Relaxed structures: I-42d MgGeAs2(110) on Fm-3m Tl2PtCl6(100)

3 cells of MgGeAs2(110) on 3 of Tl2PtCl6(100), with [1-11] along [011]; the film is strained by +4.4% and −3.2% in the plane and −0.8% along its normal. The learned potential PET-MAD placed the film on the substrate, for up to three pairs of terminations. DFT then relaxed up to 6 Å on each side of the interface, with the rest of the substrate held and the rest of the film rigid, and the same atoms of each slab alone.

The interface (66 As, 72 Cl, 33 Ge, 33 Mg, 12 Pt and 24 Tl atoms), relaxed in r2SCAN+rVV10:
240
Lattice="6.8572 0 0 0 20.5717 0 0 0 56" pbc="T T F"
Cl 3.421 3.421 6.551
Cl 3.421 10.279 6.551
Cl 3.421 17.136 6.551
Tl 3.414 -0.001 6.878
Tl 3.414 6.856 6.878
Tl 3.414 13.713 6.878
Cl 1.784 1.765 8.913
Cl 5.074 1.772 8.901
Pt 3.425 3.422 8.888
Cl 1.772 5.069 8.908
Cl 5.062 5.084 8.904
Cl 1.784 8.622 8.913
Cl 5.074 8.629 8.901
Pt 3.425 10.28 8.888
Cl 1.772 11.927 8.908
Cl 5.062 11.941 8.904
Cl 1.784 15.479 8.913
Cl 5.074 15.486 8.901
Pt 3.425 17.137 8.888
Cl 1.772 18.784 8.908
Cl 5.062 18.799 8.904
Cl 3.431 3.424 11.228
Cl 3.431 10.281 11.228
Cl 3.431 17.138 11.228
Tl 0.006 3.426 11.333
Tl 0.006 10.283 11.333
Tl 0.006 17.141 11.333
Tl 3.431 6.852 11.4
Tl 3.431 13.71 11.4
Tl 3.431 20.567 11.4
Cl 6.855 -0.001 11.478
Cl 6.855 6.856 11.478
Cl 6.855 13.713 11.478
Pt 0 0 13.813
Cl 1.646 1.646 13.813
Cl 5.212 1.646 13.813
Cl 1.646 5.212 13.813
Cl 5.212 5.212 13.813
Pt 0 6.857 13.813
Cl 1.646 8.503 13.813
Cl 5.212 8.503 13.813
Cl 1.646 12.069 13.813
Cl 5.212 12.069 13.813
Pt 0 13.714 13.813
Cl 1.646 15.36 13.813
Cl 5.212 15.36 13.813
Cl 1.646 18.926 13.813
Cl 5.212 18.926 13.813
Cl 0 0 16.141
Cl 0 6.857 16.141
Cl 0 13.714 16.141
Tl 3.429 0 16.238
Tl 0 3.429 16.238
Tl 3.429 6.857 16.238
Tl 0 10.286 16.238
Tl 3.429 13.714 16.238
Tl 0 17.143 16.238
Cl 3.429 3.429 16.335
Cl 3.429 10.286 16.335
Cl 3.429 17.143 16.335
Cl 1.783 1.783 18.662
Cl 5.074 1.783 18.662
Pt 3.429 3.429 18.662
Cl 1.783 5.074 18.662
Cl 5.074 5.074 18.662
Cl 1.783 8.64 18.662
Cl 5.074 8.64 18.662
Pt 3.429 10.286 18.662
Cl 1.783 11.931 18.662
Cl 5.074 11.931 18.662
Cl 1.783 15.498 18.662
Cl 5.074 15.498 18.662
Pt 3.429 17.143 18.662
Cl 1.783 18.789 18.662
Cl 5.074 18.789 18.662
Tl 3.497 6.877 20.93
Tl 3.403 13.874 20.896
Cl 3.442 3.439 20.993
Cl 3.379 10.241 20.974
Cl 3.406 17.16 20.999
Tl 3.454 0.027 21.149
Tl 0.09 3.289 21.232
Tl 6.766 17.173 21.18
Cl 0.041 20.497 21.295
Tl 0.036 10.325 21.367
Cl 0.447 6.411 21.939
Cl 0.335 13.657 22.067
Cl 4.461 12.159 23.104
Cl 5.026 19.07 23.523
Cl 1.82 1.393 23.617
Cl 5.351 1.737 23.578
Cl 2.071 8.672 23.579
Cl 1.49 18.716 23.63
Pt 6.853 20.514 23.627
Cl 3.244 5.56 23.7
Cl 4.939 15.399 23.689
Pt 6.115 13.415 24.136
Pt 1.184 6.585 24.152
Cl 0.381 11.409 24.479
Cl 0.34 4.468 24.575
Cl 6.01 7.598 24.686
Cl 0.958 14.587 25.217
Tl 4.253 9.979 25.407
Tl 3.166 3.252 25.713
Tl 6.348 17.316 25.756
Cl 6.749 0.029 26.026
Cl 4.81 13.127 26.113
Cl 1.921 6.954 26.381
As 3.677 18.967 27.637
As 5.835 5.289 27.674
As 1.611 12.152 27.739
Mg 1.353 20.119 28.085
As 1.332 2.242 28.223
Mg 3.518 6.314 28.223
Mg 6.104 13.144 28.185
As 3.691 8.975 28.322
As 5.804 15.794 28.391
Ge 6.028 3.232 28.643
Ge 1.592 10.073 28.689
Ge 3.704 16.913 28.669
Mg 6.801 6.152 30.019
Mg 4.558 19.853 30.017
As 4.656 1.926 30.1
As 0.163 8.795 30.127
Mg 2.385 13.019 30.107
As 2.32 15.671 30.141
Ge 2.427 2.868 30.285
Ge 4.794 9.731 30.328
As 4.836 12.191 30.298
Ge 0.109 16.629 30.321
As 0.18 19.087 30.263
As 2.393 5.318 30.354
As 1.31 1.905 32.228
As 3.625 8.764 32.241
Mg 5.779 2.873 32.306
Ge 3.517 6.31 32.296
Mg 1.244 9.736 32.332
Ge 5.834 13.17 32.299
As 5.864 15.631 32.259
Mg 3.485 16.604 32.324
Ge 1.231 20.026 32.279
As 5.798 5.509 32.375
As 1.257 12.371 32.392
As 3.52 19.231 32.37
As 2.378 5.498 34.282
As 4.664 12.355 34.282
As 0.093 19.212 34.282
Mg 2.362 2.881 34.383
Ge 0.105 6.294 34.4
Mg 4.648 9.738 34.383
Ge 2.391 13.151 34.4
Mg 0.077 16.595 34.383
Ge 4.677 20.008 34.4
As 4.743 1.903 34.485
As 0.172 8.76 34.485
As 2.457 15.617 34.485
As 5.889 5.331 36.373
As 1.317 12.188 36.373
As 3.603 19.045 36.373
Ge 5.817 2.866 36.458
Mg 3.508 6.31 36.48
Ge 1.245 9.723 36.458
Mg 5.794 13.167 36.48
Ge 3.531 16.58 36.458
Mg 1.223 20.025 36.48
As 1.232 2.068 36.578
As 3.518 8.925 36.578
As 5.804 15.783 36.578
As 4.664 2.069 38.454
As 0.093 8.927 38.454
As 2.378 15.784 38.454
Ge 2.391 2.865 38.572
Mg 0.077 6.309 38.554
Ge 4.677 9.723 38.572
Mg 2.362 13.167 38.554
Ge 0.105 16.58 38.572
Mg 4.648 20.024 38.554
As 2.457 5.331 38.657
As 4.743 12.188 38.657
As 0.172 19.046 38.657
As 1.317 1.902 40.544
As 3.603 8.759 40.544
As 5.889 15.617 40.544
Ge 3.531 6.295 40.63
Ge 5.817 13.152 40.63
Ge 1.245 20.009 40.63
Mg 5.794 2.882 40.651
Mg 1.223 9.739 40.651
Mg 3.508 16.596 40.651
As 5.804 5.497 40.75
As 1.232 12.354 40.75
As 3.518 19.211 40.75
As 2.378 5.498 42.625
As 4.664 12.355 42.625
As 0.093 19.212 42.625
Mg 2.362 2.881 42.725
Ge 0.105 6.294 42.743
Mg 4.648 9.738 42.725
Ge 2.391 13.151 42.743
Mg 0.077 16.595 42.725
Ge 4.677 20.008 42.743
As 4.743 1.903 42.828
As 0.172 8.76 42.828
As 2.457 15.617 42.828
Ge 5.848 2.857 44.785
As 5.903 5.33 44.751
Mg 3.497 6.315 44.82
Ge 1.276 9.714 44.785
As 1.331 12.188 44.751
Mg 5.782 13.172 44.82
Ge 3.562 16.571 44.785
As 3.617 19.045 44.751
Mg 1.211 20.029 44.82
As 1.272 2.075 44.926
As 3.558 8.932 44.926
As 5.844 15.789 44.926
As 4.687 2.029 46.759
As 0.115 8.886 46.759
As 2.401 15.743 46.759
Ge 2.435 2.891 46.936
Ge 4.72 9.748 46.936
Ge 0.149 16.605 46.936
As 2.438 5.359 47.039
Mg 0.031 6.273 47.03
As 4.724 12.216 47.039
Mg 2.317 13.13 47.03
As 0.153 19.074 47.039
Mg 4.603 19.988 47.03
Ge 4.027 6.424 48.511
Ge 6.313 13.281 48.511
Ge 1.741 20.139 48.511
Mg 6.096 3.098 48.624
Mg 1.525 9.956 48.624
Mg 3.811 16.813 48.624
As 1.578 1.942 49.025
As 3.863 8.799 49.025
As 6.149 15.656 49.025
As 5.946 5.547 49.41
As 1.374 12.405 49.41
As 3.66 19.262 49.41

The strained slab of I-42d MgGeAs2(110) alone (66 As, 33 Ge and 33 Mg atoms), relaxed in r2SCAN+rVV10:
132
Lattice="6.8572 0 0 0 20.5717 0 0 0 35.84" pbc="T T F"
As 6.012 5.444 7.073
As 1.441 12.301 7.074
As 3.726 19.159 7.074
As 1.379 2.295 7.46
As 3.666 9.152 7.459
As 5.951 16.01 7.461
Ge 6.109 3.319 7.945
Mg 3.792 6.518 7.854
Ge 1.538 10.176 7.945
Mg 6.078 13.375 7.854
Ge 3.823 17.034 7.945
Mg 1.506 20.233 7.854
As 4.706 2.047 9.421
Mg 0.045 6.258 9.429
As 0.135 8.904 9.421
Mg 2.331 13.115 9.429
As 2.421 15.761 9.421
Mg 4.617 19.973 9.429
Ge 2.435 2.889 9.569
Ge 4.721 9.746 9.568
Ge 0.15 16.604 9.569
As 2.439 5.35 9.713
As 4.726 12.206 9.713
As 0.154 19.064 9.713
As 1.333 1.939 11.549
As 3.618 8.796 11.549
As 5.904 15.654 11.549
Mg 5.797 2.908 11.666
As 5.815 5.547 11.729
Ge 3.53 6.337 11.662
Mg 1.226 9.765 11.666
As 1.244 12.404 11.729
Ge 5.816 13.194 11.662
Mg 3.512 16.622 11.666
As 3.53 19.261 11.729
Ge 1.244 20.052 11.662
As 2.372 5.528 13.634
As 4.657 12.385 13.634
As 0.086 19.242 13.634
Mg 2.356 2.911 13.734
Mg 4.641 9.768 13.734
Mg 0.07 16.625 13.734
As 4.736 1.933 13.837
Ge 0.098 6.324 13.752
As 0.165 8.79 13.837
Ge 2.384 13.181 13.752
As 2.451 15.647 13.837
Ge 4.67 20.038 13.752
As 5.882 5.361 15.725
As 1.31 12.218 15.725
As 3.596 19.075 15.725
Ge 5.81 2.896 15.81
Mg 3.502 6.34 15.831
Ge 1.238 9.753 15.81
Mg 5.787 13.197 15.831
Ge 3.524 16.61 15.81
Mg 1.216 20.055 15.831
As 1.226 2.098 15.93
As 3.511 8.955 15.93
As 5.797 15.813 15.93
As 4.657 2.099 17.805
As 0.086 8.957 17.805
As 2.372 15.814 17.805
Ge 2.384 2.895 17.923
Mg 0.07 6.339 17.906
Ge 4.67 9.752 17.923
Mg 2.356 13.197 17.906
Ge 0.098 16.61 17.923
Mg 4.641 20.054 17.906
As 2.451 5.361 18.008
As 4.736 12.218 18.008
As 0.165 19.076 18.008
As 1.31 1.932 19.896
As 3.596 8.79 19.896
As 5.882 15.647 19.896
Mg 5.787 2.912 20.003
Ge 3.524 6.325 19.982
Mg 1.216 9.769 20.003
Ge 5.81 13.182 19.982
Mg 3.502 16.626 20.003
Ge 1.238 20.039 19.982
As 5.797 5.527 20.102
As 1.226 12.384 20.102
As 3.511 19.241 20.102
As 2.372 5.528 21.977
As 4.657 12.385 21.977
As 0.086 19.242 21.977
Mg 2.356 2.911 22.077
Ge 0.098 6.324 22.095
Mg 4.641 9.768 22.077
Ge 2.384 13.181 22.095
Mg 0.07 16.625 22.077
Ge 4.67 20.038 22.095
As 4.736 1.933 22.18
As 0.165 8.79 22.18
As 2.451 15.647 22.18
Ge 5.841 2.887 24.137
As 5.896 5.361 24.103
Ge 1.269 9.744 24.137
As 1.324 12.218 24.103
Ge 3.555 16.601 24.137
As 3.61 19.075 24.103
Mg 3.49 6.345 24.172
Mg 5.776 13.202 24.172
Mg 1.204 20.059 24.172
As 1.266 2.105 24.278
As 3.551 8.962 24.278
As 5.837 15.819 24.278
As 4.68 2.059 26.11
As 0.108 8.916 26.11
As 2.394 15.774 26.11
Ge 2.428 2.921 26.288
Ge 4.714 9.778 26.288
Ge 0.142 16.635 26.288
As 2.432 5.389 26.391
Mg 0.025 6.303 26.382
As 4.717 12.246 26.391
Mg 2.31 13.16 26.382
As 0.146 19.104 26.391
Mg 4.596 20.018 26.382
Ge 4.02 6.454 27.863
Ge 6.306 13.311 27.863
Ge 1.735 20.169 27.863
Mg 6.09 3.128 27.976
Mg 1.518 9.986 27.976
Mg 3.804 16.843 27.976
As 1.571 1.972 28.377
As 3.857 8.829 28.377
As 6.142 15.687 28.377
As 5.939 5.577 28.761
As 1.367 12.435 28.761
As 3.653 19.292 28.761
